Relaxed structures: P63/mmc Ti2AlC(0001) on P63/mmc Zr(10-10)

10 cells of Ti2AlC(0001) on 5 of Zr(10-10), with [14-50] along [2-423]; the film is strained by +3.3% and −0.2% in the plane and −0.7% along its normal. The learned potential PET-MAD placed the film on the substrate, for up to three pairs of terminations. DFT then relaxed up to 6 Å on each side of the interface, with the rest of the substrate held and the rest of the film rigid, and the same atoms of each slab alone.

The interface (20 Al, 20 C, 40 Ti and 50 Zr atoms), relaxed in r2SCAN+rVV10:
130
Lattice="-6.4726 5.1401 0 -3.2363 -10.2802 0 0 0 38.4" pbc="T T F"
Zr -6.489 -6.423 6.535
Zr -3.252 -6.423 6.535
Zr -6.489 -1.283 6.535
Zr -3.252 -1.283 6.535
Zr -6.489 3.857 6.535
Zr -8.104 -3.854 7.42
Zr -4.868 -3.854 7.42
Zr -1.632 -3.854 7.42
Zr -4.868 1.286 7.42
Zr -1.632 1.286 7.42
Zr -4.862 -6.42 9.221
Zr -8.098 -1.28 9.221
Zr -4.862 -1.28 9.221
Zr -1.626 -1.28 9.221
Zr -4.862 3.86 9.221
Zr -3.243 -8.99 10.13
Zr -6.48 -3.85 10.13
Zr -3.243 -3.85 10.13
Zr -6.48 1.29 10.13
Zr -3.243 1.29 10.13
Zr -6.473 -6.425 11.987
Zr -3.236 -6.425 11.987
Zr -6.473 -1.285 11.987
Zr -3.236 -1.285 11.987
Zr -6.473 3.855 11.987
Zr -8.091 -3.855 12.921
Zr -4.854 -3.855 12.921
Zr -1.618 -3.855 12.921
Zr -4.854 1.285 12.921
Zr -1.618 1.285 12.921
Zr -4.84 -6.432 14.822
Zr -8.096 -1.302 14.835
Zr -4.867 -1.273 14.826
Zr -1.647 -1.286 14.81
Zr -4.861 3.85 14.967
Zr -3.243 -9.013 15.641
Zr -3.236 -3.857 15.595
Zr -3.238 1.296 15.644
Zr -6.45 -3.825 15.672
Zr -6.487 1.244 15.669
Zr -3.116 -6.602 17.727
Zr -6.202 -6.382 17.72
Zr -3.437 -1.12 17.711
Zr -6.785 3.786 17.696
Zr -6.516 -1.299 17.758
Zr -8.065 -4.234 18.164
Zr -1.815 -3.883 18.193
Zr -4.684 -3.813 18.195
Zr -1.629 1.26 18.207
Zr -4.913 1.639 18.183
Ti -8.073 -6.417 20.622
Ti -2.876 -5.363 20.648
Ti -3.528 -2.345 20.64
Ti -5.175 -7.433 20.654
Ti -5.871 -4.353 20.694
Ti -8.766 -3.321 20.688
Ti -6.444 -1.283 20.676
Ti -1.245 -0.287 20.657
Ti -4.144 0.746 20.692
Ti -7.055 1.79 20.699
C -3.44 -7.087 21.795
C -6.354 -6.086 21.798
C -9.254 -5.059 21.816
C -4.085 -4.028 21.811
C -7.008 -2.983 21.818
C -1.799 -1.986 21.805
C -4.711 -0.959 21.797
C -7.627 0.087 21.815
C -2.438 1.107 21.811
C -5.342 2.138 21.823
Ti -3.969 -8.825 22.948
Ti -4.618 -5.731 22.935
Ti -7.539 -4.707 22.947
Ti -2.346 -3.685 22.946
Ti -5.258 -2.654 22.94
Ti -8.178 -1.618 22.94
Ti -2.976 -0.614 22.935
Ti -5.894 0.421 22.949
Ti -3.63 2.482 22.943
Ti -6.541 3.509 22.939
Al -5.125 -7.454 25.21
Al -8.038 -6.426 25.21
Al -2.86 -5.398 25.21
Al -5.773 -4.37 25.21
Al -8.685 -3.342 25.21
Al -3.507 -2.314 25.21
Al -6.42 -1.286 25.21
Al -1.242 -0.258 25.21
Al -4.155 0.77 25.21
Al -7.067 1.798 25.21
Ti -3.948 -8.825 27.443
Ti -4.595 -5.741 27.443
Ti -7.508 -4.713 27.443
Ti -2.329 -3.685 27.443
Ti -5.242 -2.657 27.443
Ti -8.155 -1.629 27.443
Ti -2.977 -0.601 27.443
Ti -5.889 0.427 27.443
Ti -3.624 2.483 27.443
Ti -6.537 3.511 27.443
C -3.411 -7.113 28.579
C -6.323 -6.085 28.579
C -9.236 -5.057 28.579
C -4.058 -4.029 28.579
C -6.971 -3.001 28.579
C -1.792 -1.973 28.579
C -4.705 -0.945 28.579
C -7.618 0.083 28.579
C -2.44 1.111 28.579
C -5.352 2.139 28.579
Ti -5.14 -7.455 29.727
Ti -8.052 -6.427 29.727
Ti -2.874 -5.399 29.727
Ti -5.787 -4.371 29.727
Ti -8.7 -3.343 29.727
Ti -3.522 -2.315 29.727
Ti -6.434 -1.287 29.727
Ti -1.256 -0.259 29.727
Ti -4.169 0.769 29.727
Ti -7.081 1.797 29.727
Al -3.964 -8.822 31.944
Al -4.611 -5.738 31.944
Al -7.524 -4.71 31.944
Al -2.346 -3.682 31.944
Al -5.258 -2.654 31.944
Al -8.171 -1.626 31.944
Al -2.993 -0.598 31.944
Al -5.906 0.431 31.944
Al -3.64 2.487 31.944
Al -6.553 3.515 31.944

The strained slab of P63/mmc Ti2AlC(0001) alone (20 Al, 20 C and 40 Ti atoms), relaxed in r2SCAN+rVV10:
80
Lattice="-6.4726 5.1401 0 -3.2363 -10.2802 0 0 0 25.6" pbc="T T F"
Ti -5.175 -7.464 7.171
Ti -2.909 -5.408 7.17
Ti -5.822 -4.379 7.17
Ti -8.735 -3.352 7.17
Ti -3.557 -2.324 7.17
Ti -6.469 -1.296 7.171
Ti -1.291 -0.267 7.17
Ti -4.204 0.76 7.17
Ti -7.117 1.789 7.17
Ti -4.851 3.845 7.17
C -3.443 -7.12 8.263
C -6.356 -6.092 8.262
C -9.269 -5.064 8.263
C -4.09 -4.036 8.263
C -7.003 -3.008 8.263
C -1.825 -1.98 8.262
C -4.738 -0.952 8.262
C -7.65 0.076 8.262
C -2.472 1.104 8.262
C -5.385 2.132 8.262
Ti -3.98 -8.834 9.428
Ti -4.627 -5.75 9.428
Ti -7.54 -4.722 9.428
Ti -2.362 -3.694 9.428
Ti -5.274 -2.666 9.428
Ti -8.187 -1.638 9.428
Ti -3.009 -0.61 9.428
Ti -5.922 0.418 9.428
Ti -3.656 2.474 9.428
Ti -6.569 3.502 9.428
Al -5.145 -7.457 11.682
Al -8.058 -6.429 11.682
Al -2.88 -5.401 11.682
Al -5.793 -4.373 11.682
Al -8.705 -3.345 11.682
Al -3.527 -2.317 11.682
Al -6.44 -1.289 11.682
Al -1.262 -0.261 11.682
Al -4.174 0.767 11.682
Al -7.087 1.795 11.682
Ti -3.967 -8.829 13.915
Ti -4.615 -5.745 13.915
Ti -7.527 -4.717 13.915
Ti -2.349 -3.689 13.915
Ti -5.262 -2.661 13.915
Ti -8.174 -1.633 13.915
Ti -2.996 -0.605 13.915
Ti -5.909 0.423 13.915
Ti -3.644 2.479 13.915
Ti -6.556 3.507 13.915
C -3.43 -7.116 15.051
C -6.343 -6.088 15.051
C -9.256 -5.06 15.051
C -4.078 -4.032 15.051
C -6.99 -3.004 15.051
C -1.812 -1.976 15.051
C -4.725 -0.948 15.051
C -7.638 0.08 15.051
C -2.459 1.108 15.051
C -5.372 2.136 15.051
Ti -5.159 -7.459 16.199
Ti -8.072 -6.431 16.199
Ti -2.894 -5.402 16.199
Ti -5.807 -4.375 16.199
Ti -8.719 -3.346 16.199
Ti -3.541 -2.318 16.199
Ti -6.454 -1.29 16.199
Ti -1.276 -0.262 16.199
Ti -4.188 0.766 16.199
Ti -7.101 1.794 16.199
Al -3.983 -8.825 18.416
Al -4.631 -5.741 18.416
Al -7.543 -4.713 18.416
Al -2.365 -3.685 18.416
Al -5.278 -2.657 18.416
Al -8.191 -1.629 18.416
Al -3.013 -0.601 18.416
Al -5.925 0.427 18.416
Al -3.66 2.483 18.416
Al -6.572 3.511 18.416

The interface (20 Al, 20 C, 40 Ti and 50 Zr atoms), relaxed in r2SCAN+rVV10:
130
Lattice="-6.4726 5.1401 0 -3.2363 -10.2802 0 0 0 38.4" pbc="T T F"
Zr -6.489 -6.423 6.684
Zr -3.252 -6.423 6.684
Zr -6.489 -1.283 6.684
Zr -3.252 -1.283 6.684
Zr -6.489 3.857 6.684
Zr -8.104 -3.854 7.569
Zr -4.868 -3.854 7.569
Zr -1.632 -3.854 7.569
Zr -4.868 1.286 7.569
Zr -1.632 1.286 7.569
Zr -4.862 -6.42 9.37
Zr -8.098 -1.28 9.37
Zr -4.862 -1.28 9.37
Zr -1.626 -1.28 9.37
Zr -4.862 3.86 9.37
Zr -3.243 -8.99 10.279
Zr -6.48 -3.85 10.279
Zr -3.243 -3.85 10.279
Zr -6.48 1.29 10.279
Zr -3.243 1.29 10.279
Zr -6.473 -6.425 12.136
Zr -3.236 -6.425 12.136
Zr -6.473 -1.285 12.136
Zr -3.236 -1.285 12.136
Zr -6.473 3.855 12.136
Zr -8.091 -3.855 13.07
Zr -4.854 -3.855 13.07
Zr -1.618 -3.855 13.07
Zr -4.854 1.285 13.07
Zr -1.618 1.285 13.07
Zr -8.178 -1.271 14.897
Zr -1.521 -1.303 14.909
Zr -4.884 -6.466 14.998
Zr -8.062 -6.377 14.975
Zr -4.847 -1.272 15.009
Zr -6.412 -3.724 15.596
Zr -3.264 1.189 15.596
Zr -3.161 -3.868 15.807
Zr -6.566 1.299 15.842
Zr -3.198 -8.972 16.311
Zr -3.726 -6.035 17.932
Zr -7.413 -1.744 17.898
Zr -2.125 -0.758 17.907
Zr -5.792 3.518 17.931
Zr -6.12 -7.818 18.094
Zr -6.594 -4.932 18.121
Zr -4.601 -2.676 18.088
Zr -4.942 0.294 18.089
Zr -1.552 -3.807 18.807
Zr -3.152 -8.966 19.6
Al -2.267 -6.231 20.441
Al -4.285 -4.324 20.415
Al -6.843 -3.277 20.436
Al -3.32 -1.824 20.434
Al -0.74 -1.332 20.44
Al -6.026 -0.804 20.425
Al -2.861 0.779 20.438
Al -5.002 -6.839 20.459
Al -7.631 -6.055 20.453
Al -5.452 1.81 20.451
Ti -1.511 -3.761 22.617
Ti -3.128 -8.906 22.72
Ti -6.084 -7.88 22.732
Ti -6.648 -4.823 22.724
Ti -4.493 -2.725 22.725
Ti -5.013 0.326 22.738
Ti -3.777 -5.843 22.756
Ti -7.341 -1.729 22.751
Ti -2.158 -0.676 22.75
Ti -5.715 3.429 22.765
C -3.235 -4.101 23.816
C -6.802 0.012 23.819
C -2.597 -7.212 23.877
C -5.503 -6.176 23.888
C -8.417 -5.129 23.858
C -6.164 -3.09 23.895
C -0.982 -2.071 23.853
C -3.884 -1.037 23.881
C -1.613 1.036 23.857
C -4.54 2.052 23.888
Ti -4.327 -7.547 25
Ti -7.236 -6.506 25.006
Ti -2.053 -5.47 24.971
Ti -4.96 -4.452 24.996
Ti -7.885 -3.438 25
Ti -2.703 -2.418 24.972
Ti -5.622 -1.362 25.001
Ti -0.442 -0.348 24.995
Ti -3.342 0.687 25.007
Ti -6.282 1.698 24.976
Al -3.163 -8.913 27.263
Al -6.075 -7.885 27.263
Al -3.81 -5.829 27.263
Al -6.723 -4.801 27.263
Al -1.545 -3.773 27.263
Al -4.457 -2.745 27.263
Al -7.37 -1.717 27.263
Al -2.192 -0.689 27.263
Al -5.105 0.339 27.263
Al -5.752 3.423 27.263
Ti -4.337 -7.545 29.508
Ti -7.25 -6.517 29.508
Ti -2.072 -5.489 29.508
Ti -4.984 -4.461 29.508
Ti -7.897 -3.433 29.508
Ti -2.719 -2.405 29.508
Ti -5.632 -1.377 29.508
Ti -0.453 -0.349 29.508
Ti -3.366 0.68 29.508
Ti -6.279 1.708 29.508
C -2.607 -7.202 30.647
C -5.52 -6.174 30.647
C -8.433 -5.146 30.647
C -3.255 -4.118 30.647
C -6.167 -3.09 30.647
C -0.989 -2.062 30.647
C -3.902 -1.034 30.647
C -6.815 -0.005 30.647
C -1.636 1.022 30.647
C -4.549 2.05 30.647
Ti -3.144 -8.916 31.767
Ti -6.057 -7.888 31.767
Ti -3.792 -5.832 31.767
Ti -6.704 -4.804 31.767
Ti -1.526 -3.776 31.767
Ti -4.439 -2.748 31.767
Ti -7.351 -1.72 31.767
Ti -2.173 -0.692 31.767
Ti -5.086 0.336 31.767
Ti -5.733 3.42 31.767

The strained slab of P63/mmc Ti2AlC(0001) alone (20 Al, 20 C and 40 Ti atoms), relaxed in r2SCAN+rVV10:
80
Lattice="-6.4726 5.1401 0 -3.2363 -10.2802 0 0 0 25.6" pbc="T T F"
Al -4.294 -7.534 7.166
Al -7.207 -6.506 7.166
Al -2.029 -5.478 7.166
Al -4.942 -4.45 7.166
Al -7.854 -3.422 7.166
Al -2.676 -2.394 7.166
Al -5.589 -1.366 7.166
Al -0.411 -0.338 7.166
Al -3.324 0.69 7.166
Al -6.236 1.718 7.166
Ti -3.12 -8.903 9.367
Ti -6.033 -7.875 9.367
Ti -3.767 -5.818 9.367
Ti -6.68 -4.79 9.367
Ti -1.502 -3.762 9.367
Ti -4.415 -2.735 9.367
Ti -7.327 -1.706 9.367
Ti -2.149 -0.678 9.367
Ti -5.062 0.35 9.367
Ti -5.709 3.434 9.367
C -2.583 -7.191 10.52
C -5.496 -6.163 10.52
C -8.409 -5.135 10.52
C -3.231 -4.107 10.52
C -6.143 -3.079 10.52
C -0.965 -2.051 10.52
C -3.878 -1.023 10.52
C -6.79 0.005 10.52
C -1.612 1.033 10.52
C -4.525 2.061 10.52
Ti -4.314 -7.536 11.643
Ti -7.227 -6.508 11.643
Ti -2.049 -5.48 11.643
Ti -4.962 -4.452 11.643
Ti -7.874 -3.424 11.643
Ti -2.696 -2.396 11.643
Ti -5.609 -1.367 11.643
Ti -0.431 -0.34 11.643
Ti -3.343 0.689 11.643
Ti -6.256 1.717 11.643
Al -3.151 -8.906 13.914
Al -6.063 -7.878 13.914
Al -3.798 -5.822 13.914
Al -6.711 -4.794 13.914
Al -1.532 -3.766 13.914
Al -4.445 -2.738 13.914
Al -7.358 -1.71 13.914
Al -2.18 -0.682 13.914
Al -5.092 0.346 13.914
Al -5.74 3.43 13.914
Ti -4.325 -7.538 16.159
Ti -7.238 -6.51 16.159
Ti -2.059 -5.482 16.159
Ti -4.972 -4.453 16.159
Ti -7.885 -3.425 16.159
Ti -2.707 -2.397 16.159
Ti -5.619 -1.369 16.159
Ti -0.441 -0.342 16.159
Ti -3.354 0.687 16.159
Ti -6.267 1.715 16.159
C -2.595 -7.195 17.298
C -5.508 -6.167 17.298
C -8.421 -5.138 17.298
C -3.243 -4.111 17.298
C -6.155 -3.082 17.298
C -0.977 -2.054 17.298
C -3.89 -1.026 17.298
C -6.802 0.002 17.298
C -1.624 1.03 17.298
C -4.537 2.058 17.298
Ti -3.132 -8.909 18.418
Ti -6.045 -7.881 18.418
Ti -3.779 -5.825 18.418
Ti -6.692 -4.797 18.418
Ti -1.514 -3.769 18.418
Ti -4.427 -2.741 18.418
Ti -7.339 -1.713 18.418
Ti -2.161 -0.685 18.418
Ti -5.074 0.343 18.418
Ti -5.721 3.427 18.418
